Relaxed structures from a DFT study of these cases:
- the reaction Zr* + Hacac(g) → Zr(acac)* + H* (on O) at a top Zr atom (originally bonded to 6 O) on bare monoclinic ZrO2(-111)
- a top Zr atom (originally bonded to 6 O) carrying 1 acac (the surface has 1 H on its O atoms) on bare monoclinic ZrO2(-111)

They can include metastable forms and reference structures, such as a clean host or a free molecule. Learned potentials proposed many of the starting structures, and made any amorphous part.

A slab (C5H8O74Zr36), relaxed in r2SCAN+rVV10 with the first 36 atoms held:
123
Lattice="11.9703 0 0 -4.9808 11.1149 0 0 0 27.5" pbc="T T F"
O 8.003 3.232 6
O 2.352 6.937 6
O -3.298 10.642 6
O 10.682 0.442 6.446
O 5.031 4.147 6.446
O -0.619 7.852 6.446
O 4.436 0.532 6.537
O -1.214 4.237 6.537
O 5.106 7.942 6.537
O 8.232 0.659 6.926
Zr 9.528 2.347 6.899
O 2.582 4.364 6.926
Zr 3.877 6.052 6.899
O -3.069 8.069 6.926
Zr -1.773 9.757 6.899
O 1.8 2.027 7.142
O 8.12 5.732 7.142
O 2.47 9.437 7.142
Zr 3.832 2.599 7.155
Zr -1.819 6.304 7.155
Zr 4.501 10.009 7.155
Zr 6.307 0.128 7.431
Zr 0.589 0.353 7.428
Zr 0.657 3.833 7.431
Zr 6.909 4.058 7.428
Zr 6.976 7.538 7.431
Zr 1.258 7.763 7.428
O 5.876 2.143 7.948
O 0.226 5.848 7.948
O 6.546 9.553 7.948
O -0.562 2.257 8.149
O 5.758 5.962 8.149
O 0.108 9.667 8.149
O 8.593 3.098 8.498
O 2.943 6.803 8.498
O -2.708 10.508 8.498
O 3.782 2.972 9.125
O -1.875 6.653 9.136
O 4.443 10.378 9.141
O 6.702 0.21 9.513
O 1.037 3.923 9.518
O 7.366 7.63 9.506
O 0.242 0.315 9.746
O 6.557 4.007 9.739
O 0.919 7.722 9.732
Zr -0.106 5.775 10.045
Zr 6.207 9.49 10.043
Zr 5.557 2.065 10.052
O 4.255 0.464 10.163
O -1.394 4.176 10.245
O 4.915 7.886 10.168
Zr 6.05 6.001 10.286
Zr 0.397 9.706 10.286
Zr -0.292 2.315 10.356
Zr 8.606 3.594 10.527
Zr 2.975 7.327 10.517
Zr -2.676 11.01 10.484
O 9.738 1.726 10.607
O 4.109 5.429 10.639
O -1.558 9.136 10.596
Zr 2.807 3.846 10.726
Zr -2.853 7.544 10.745
Zr 8.443 0.142 10.78
O 1.786 1.891 11.059
O 8.107 5.594 11.061
O 2.454 9.305 11.089
O 7.305 1.984 11.302
O 1.651 5.698 11.287
O -3.998 9.4 11.289
O 4.494 2.859 11.634
O -1.069 6.676 11.649
O 5.237 10.35 11.667
O 6.114 6.635 12.275
O 0.43 10.241 12.308
O -0.236 2.747 12.415
O -2.369 11.071 12.621
O 8.961 3.653 12.687
O 3.263 7.345 12.658
O 2.472 3.759 12.83
O -3.177 7.476 12.837
O 8.104 0.076 12.884
Zr 1.522 1.774 13.237
O 6.454 3.936 13.253
Zr 7.748 5.548 13.329
Zr 2.022 5.762 13.364
Zr 2.129 9.263 13.379
Zr -3.597 9.474 13.368
Zr 7.712 2.1 13.459
Zr 4.516 3.333 13.593
Zr -1.122 7.024 13.621
Zr 5.219 10.718 13.642
O 0.289 0.163 13.68
O 0.91 7.582 13.675
O 5.784 1.601 13.949
O 0.098 5.224 13.879
Zr 5.142 7.278 13.881
O 6.478 8.937 13.945
Zr -0.487 10.986 13.908
Zr -1.317 3.596 14.064
O 9.739 1.565 14.158
O 3.315 1.742 14.341
O 3.897 5.361 14.267
O -2.347 5.533 14.31
O -1.726 9.101 14.26
O 3.998 9.159 14.353
O 0.519 2.671 14.847
O 6.617 6.287 14.786
O 1.027 10.098 14.811
O 8.138 3.242 15.282
H 0.639 2.685 15.798
H 5.78 4.458 16.05
O -1.314 3.819 16.24
H 5.858 2.693 16.364
C 7.718 3.733 16.385
C 6.249 3.671 16.658
C 9.981 4.35 17.176
C 8.586 4.33 17.297
H 6.012 3.864 17.702
H -0.619 5.845 17.792
H 8.153 4.774 18.181
C -1.178 5.023 18.247
H -0.442 4.32 18.642
H -1.787 5.411 19.061

A slab (C5H8O74Zr36), relaxed in r2SCAN+rVV10 with the first 36 atoms held:
123
Lattice="11.9703 0 0 -4.9808 11.1149 0 0 0 27.5" pbc="T T F"
O 8.003 3.232 6
O 2.352 6.937 6
O -3.298 10.642 6
O 10.682 0.442 6.446
O 5.031 4.147 6.446
O -0.619 7.852 6.446
O 4.436 0.532 6.537
O -1.214 4.237 6.537
O 5.106 7.942 6.537
O 8.232 0.659 6.926
Zr 9.528 2.347 6.899
O 2.582 4.364 6.926
Zr 3.877 6.052 6.899
O -3.069 8.069 6.926
Zr -1.773 9.757 6.899
O 1.8 2.027 7.142
O 8.12 5.732 7.142
O 2.47 9.437 7.142
Zr 3.832 2.599 7.155
Zr -1.819 6.304 7.155
Zr 4.501 10.009 7.155
Zr 6.307 0.128 7.431
Zr 0.589 0.353 7.428
Zr 0.657 3.833 7.431
Zr 6.909 4.058 7.428
Zr 6.976 7.538 7.431
Zr 1.258 7.763 7.428
O 5.876 2.143 7.948
O 0.226 5.848 7.948
O 6.546 9.553 7.948
O -0.562 2.257 8.149
O 5.758 5.962 8.149
O 0.108 9.667 8.149
O 8.593 3.098 8.498
O 2.943 6.803 8.498
O -2.708 10.508 8.498
O 3.771 2.949 9.129
O -1.882 6.629 9.141
O 4.439 10.373 9.141
O 6.696 0.203 9.513
O 1.033 3.918 9.516
O 7.364 7.619 9.511
O 0.246 0.312 9.738
O 6.56 4.007 9.734
O 0.918 7.713 9.733
Zr -0.11 5.767 10.049
Zr 6.202 9.489 10.044
Zr 5.561 2.063 10.057
O 4.266 0.463 10.233
O 4.922 7.886 10.2
Zr -0.286 2.303 10.337
O -1.395 4.171 10.281
Zr 6.049 5.993 10.287
Zr 0.399 9.692 10.288
Zr 8.6 3.574 10.536
Zr 2.971 7.32 10.514
Zr -2.677 10.996 10.481
O 9.741 1.723 10.595
O 4.091 5.437 10.596
O -1.574 9.124 10.556
Zr 2.808 3.848 10.732
Zr -2.855 7.534 10.75
Zr 8.437 0.145 10.786
O 1.799 1.88 11.063
O 8.101 5.57 11.087
O 2.46 9.305 11.084
O 7.306 1.982 11.296
O 1.649 5.685 11.295
O -4.005 9.4 11.288
O 4.538 2.96 11.622
O -1.057 6.689 11.656
O 5.244 10.374 11.661
O 6.063 6.52 12.301
O 0.376 10.067 12.325
O -0.225 2.716 12.39
O -2.392 11.051 12.628
O 8.914 3.607 12.745
O 3.239 7.342 12.657
O 2.464 3.73 12.846
O -3.193 7.469 12.827
O 8.087 0.044 12.889
Zr 1.518 1.756 13.243
Zr 7.728 5.538 13.364
Zr 2.03 5.748 13.378
Zr 2.115 9.226 13.382
Zr -3.613 9.457 13.373
Zr 7.698 2.045 13.54
O 6.497 3.872 13.548
Zr 4.512 3.276 13.602
Zr -1.129 7.021 13.631
Zr 5.206 10.692 13.641
O 5.691 1.491 13.66
O 0.298 0.155 13.782
O 0.916 7.541 13.761
O 0.104 5.177 13.865
Zr 5.122 7.246 13.905
O 6.45 8.918 13.873
Zr -0.508 10.948 13.888
Zr -1.284 3.595 13.986
O 9.758 1.538 14.14
O 3.89 5.36 14.264
O -2.347 5.529 14.279
O -1.756 9.061 14.276
O 3.303 1.718 14.364
O 3.986 9.14 14.373
O 6.636 6.345 14.806
O 1.026 10.107 14.816
O 0.501 2.658 14.911
H 0.283 1.995 15.572
O 7.606 2.307 15.632
O 10.098 3.584 16.021
H 6.681 0.079 16.684
C 7.848 1.847 16.794
C 10.023 3.021 17.152
C 6.816 0.926 17.366
H 5.857 1.451 17.401
C 8.983 2.171 17.546
H 0.118 3.252 17.627
C -0.849 3.349 18.124
H 7.073 0.574 18.362
H -0.946 4.4 18.409
H 9.041 1.756 18.542
H -0.88 2.734 19.02

A slab (C5H8O74Zr36), relaxed in r2SCAN+rVV10 with the first 36 atoms held:
123
Lattice="11.9703 0 0 -4.9808 11.1149 0 0 0 27.5" pbc="T T F"
O 8.003 3.232 6
O 2.352 6.937 6
O -3.298 10.642 6
O 10.682 0.442 6.446
O 5.031 4.147 6.446
O -0.619 7.852 6.446
O 4.436 0.532 6.537
O -1.214 4.237 6.537
O 5.106 7.942 6.537
O 8.232 0.659 6.926
Zr 9.528 2.347 6.899
O 2.582 4.364 6.926
Zr 3.877 6.052 6.899
O -3.069 8.069 6.926
Zr -1.773 9.757 6.899
O 1.8 2.027 7.142
O 8.12 5.732 7.142
O 2.47 9.437 7.142
Zr 3.832 2.599 7.155
Zr -1.819 6.304 7.155
Zr 4.501 10.009 7.155
Zr 6.307 0.128 7.431
Zr 0.589 0.353 7.428
Zr 0.657 3.833 7.431
Zr 6.909 4.058 7.428
Zr 6.976 7.538 7.431
Zr 1.258 7.763 7.428
O 5.876 2.143 7.948
O 0.226 5.848 7.948
O 6.546 9.553 7.948
O -0.562 2.257 8.149
O 5.758 5.962 8.149
O 0.108 9.667 8.149
O 8.593 3.098 8.498
O 2.943 6.803 8.498
O -2.708 10.508 8.498
O 3.775 2.953 9.131
O -1.886 6.628 9.141
O 4.435 10.358 9.142
O 6.695 0.203 9.512
O 1.036 3.925 9.514
O 7.361 7.608 9.516
O 0.244 0.306 9.746
O 6.568 4.012 9.73
O 0.912 7.708 9.728
Zr 6.204 9.487 10.044
Zr 5.563 2.064 10.056
Zr -0.115 5.763 10.051
O 4.266 0.471 10.239
O 4.927 7.878 10.23
Zr -0.269 2.298 10.335
O -1.396 4.168 10.266
Zr 6.035 5.988 10.29
Zr 0.396 9.694 10.283
Zr 8.615 3.547 10.522
Zr 2.96 7.313 10.5
Zr -2.684 11.02 10.509
O 9.743 1.709 10.584
O 4.082 5.443 10.583
O -1.576 9.126 10.554
Zr 2.8 3.834 10.744
Zr -2.845 7.55 10.741
Zr 8.433 0.141 10.789
O 1.807 1.896 11.059
O 8.107 5.554 11.101
O 2.449 9.296 11.079
O 7.31 1.982 11.293
O 1.644 5.688 11.306
O -4.006 9.391 11.289
O 4.572 3.003 11.619
O -1.067 6.686 11.657
O 5.231 10.353 11.663
O 6.069 6.448 12.345
O 0.361 10.072 12.313
O -0.246 2.724 12.356
O 3.26 7.335 12.646
O -2.397 11.032 12.646
O 8.881 3.618 12.737
O -3.213 7.441 12.825
O 8.073 0.036 12.883
O 2.495 3.754 12.862
Zr 7.839 5.456 13.261
Zr 1.428 1.814 13.37
Zr 2.022 5.749 13.39
Zr 2.081 9.253 13.376
Zr -3.62 9.443 13.373
O 5.688 1.491 13.578
Zr 7.708 2.039 13.568
Zr 4.523 3.254 13.6
Zr -1.132 7.024 13.636
Zr 5.202 10.68 13.64
O 0.257 0.099 13.728
O 6.522 3.897 13.723
O 0.919 7.559 13.724
Zr 5.031 7.268 13.839
O 0.108 5.229 13.895
O 6.439 8.833 13.876
Zr -0.541 10.971 13.865
O 9.733 1.516 14.108
Zr -1.176 3.537 14.065
O 3.907 5.423 14.311
O -2.355 5.527 14.299
O -1.763 9.04 14.271
O 3.33 1.733 14.374
O 3.97 9.118 14.358
O 0.456 2.661 14.833
O 1.002 10.124 14.801
O 6.646 6.328 14.94
H 6.408 5.573 15.489
O 7.532 2.119 15.67
O 9.989 3.5 16.033
H 1.703 10.956 16.705
C 7.877 1.591 16.783
C 10.083 2.741 17.047
H 0.203 2.637 17.189
C 6.882 0.662 17.402
C 9.085 1.838 17.439
H 5.934 1.192 17.527
C -0.635 2.867 17.855
H -0.514 3.907 18.167
H 7.212 0.277 18.364
H 9.248 1.305 18.365
H -0.623 2.216 18.726

A slab (C5H8O74Zr36), relaxed in r2SCAN+rVV10 with the first 36 atoms held:
123
Lattice="11.9703 0 0 -4.9808 11.1149 0 0 0 27.5" pbc="T T F"
O 8.003 3.232 6
O 2.352 6.937 6
O -3.298 10.642 6
O 10.682 0.442 6.446
O 5.031 4.147 6.446
O -0.619 7.852 6.446
O 4.436 0.532 6.537
O -1.214 4.237 6.537
O 5.106 7.942 6.537
O 8.232 0.659 6.926
Zr 9.528 2.347 6.899
O 2.582 4.364 6.926
Zr 3.877 6.052 6.899
O -3.069 8.069 6.926
Zr -1.773 9.757 6.899
O 1.8 2.027 7.142
O 8.12 5.732 7.142
O 2.47 9.437 7.142
Zr 3.832 2.599 7.155
Zr -1.819 6.304 7.155
Zr 4.501 10.009 7.155
Zr 6.307 0.128 7.431
Zr 0.589 0.353 7.428
Zr 0.657 3.833 7.431
Zr 6.909 4.058 7.428
Zr 6.976 7.538 7.431
Zr 1.258 7.763 7.428
O 5.876 2.143 7.948
O 0.226 5.848 7.948
O 6.546 9.553 7.948
O -0.562 2.257 8.149
O 5.758 5.962 8.149
O 0.108 9.667 8.149
O 8.593 3.098 8.498
O 2.943 6.803 8.498
O -2.708 10.508 8.498
O 3.77 2.948 9.133
O -1.886 6.63 9.137
O 4.433 10.36 9.144
O 6.695 0.203 9.515
O 1.038 3.922 9.509
O 7.357 7.607 9.516
O 0.246 0.31 9.738
O 6.565 4.011 9.729
O 0.912 7.709 9.729
Zr -0.116 5.76 10.046
Zr 6.198 9.489 10.038
Zr 5.57 2.064 10.063
O 4.266 0.474 10.242
O 4.932 7.872 10.241
Zr -0.272 2.296 10.314
O -1.398 4.167 10.252
Zr 6.032 5.984 10.293
Zr 0.398 9.695 10.283
Zr 8.608 3.542 10.525
Zr 2.959 7.316 10.501
Zr -2.682 11.026 10.511
O 9.754 1.705 10.59
O 4.078 5.441 10.578
O -1.579 9.129 10.561
Zr 2.799 3.831 10.746
Zr -2.85 7.551 10.733
Zr 8.426 0.148 10.81
O 1.791 1.897 11.079
O 8.1 5.552 11.104
O 2.45 9.3 11.08
O 7.316 1.982 11.298
O 1.642 5.684 11.303
O -4.009 9.402 11.28
O 4.572 3.016 11.619
O -1.071 6.682 11.647
O 5.226 10.333 11.664
O -0.231 2.785 12.341
O 0.359 10.067 12.311
O 6.057 6.404 12.371
O 3.266 7.33 12.636
O 8.9 3.624 12.717
O -2.384 11.046 12.651
O -3.222 7.449 12.809
O 8.068 0.034 12.905
O 2.494 3.756 12.873
Zr 7.845 5.44 13.273
Zr 1.417 1.832 13.398
Zr 2.024 5.754 13.382
Zr 2.08 9.261 13.385
Zr -3.613 9.452 13.356
O 5.684 1.499 13.544
Zr 4.537 3.256 13.601
Zr -1.121 7.061 13.614
Zr 5.211 10.65 13.634
O 0.264 0.111 13.692
Zr 7.747 2.047 13.677
O 0.925 7.555 13.71
O 6.543 3.876 13.753
O 0.106 5.235 13.901
Zr 5.025 7.241 13.859
Zr -0.528 10.99 13.859
O 9.797 1.475 14.033
Zr -1.191 3.558 13.971
O 6.468 8.836 13.952
O 3.908 5.439 14.31
O -2.337 5.59 14.312
O -1.783 9.037 14.279
O 3.318 1.755 14.39
O 3.977 9.081 14.36
O 0.356 2.668 14.849
O 0.962 10.079 14.799
O 6.698 6.324 14.951
O 8.975 3.333 15.403
H 7.202 6.98 15.443
O 7.234 1.369 15.631
C 9.038 3.297 16.68
C 7.394 1.505 16.881
H -1.982 5.178 16.936
H -0.895 3.792 17.021
C 10.085 4.159 17.316
H 1.747 10.657 17.322
C 8.228 2.471 17.454
C 6.629 0.546 17.738
H 5.566 0.796 17.677
H 10.023 4.153 18.401
H 8.32 2.511 18.529
H 6.94 0.575 18.781
